Relaxed crystal structures

ScMnGe (P-62m), relaxed in r2SCAN:
{"group": "P-62m", "cell": {"a": 6.726, "c": 3.965}, "sites": [["Sc", "3f", 0.4185, 0, 0], ["Mn", "3g", 0.7582, 0, 0.5], ["Ge", "1a", 0, 0, 0], ["Ge", "2d", "1/3", "2/3", 0.5]]}

TaMnSi (P-62m), relaxed in r2SCAN:
{"group": "P-62m", "cell": {"a": 6.442, "c": 3.517}, "sites": [["Ta", "3f", 0.4114, 0, 0], ["Mn", "3g", 0.7503, 0, 0.5], ["Si", "1a", 0, 0, 0], ["Si", "2d", "1/3", "2/3", 0.5]]}

W3Mn3Be2B (P-62m), relaxed in r2SCAN:
{"group": "P-62m", "cell": {"a": 6.153, "c": 2.965}, "sites": [["W", "3f", 0.3995, 0, 0], ["Mn", "3g", 0.757, 0, 0.5], ["B", "1a", 0, 0, 0], ["Be", "2d", "1/3", "2/3", 0.5]]}

Ta3Mn3SiB2 (P-62m), relaxed in r2SCAN:
{"group": "P-62m", "cell": {"a": 6.239, "c": 3.129}, "sites": [["Ta", "3f", 0.4201, 0, 0], ["Mn", "3g", 0.7406, 0, 0.5], ["Si", "1a", 0, 0, 0], ["B", "2d", "1/3", "2/3", 0.5]]}

VMnB (P-62m), relaxed in r2SCAN:
{"group": "P-62m", "cell": {"a": 5.844, "c": 2.867}, "sites": [["V", "3f", 0.4098, 0, 0], ["Mn", "3g", 0.746, 0, 0.5], ["B", "1a", 0, 0, 0], ["B", "2d", "1/3", "2/3", 0.5]]}

Ta3Mn3BeSi2 (P-62m), relaxed in r2SCAN:
{"group": "P-62m", "cell": {"a": 6.436, "c": 3.488}, "sites": [["Ta", "3f", 0.4087, 0, 0], ["Mn", "3g", 0.7591, 0, 0.5], ["Be", "1a", 0, 0, 0], ["Si", "2d", "1/3", "2/3", 0.5]]}

TaMnGe (P-62m), relaxed in r2SCAN:
{"group": "P-62m", "cell": {"a": 6.589, "c": 3.58}, "sites": [["Ta", "3f", 0.4111, 0, 0], ["Mn", "3g", 0.7474, 0, 0.5], ["Ge", "1a", 0, 0, 0], ["Ge", "2d", "1/3", "2/3", 0.5]]}
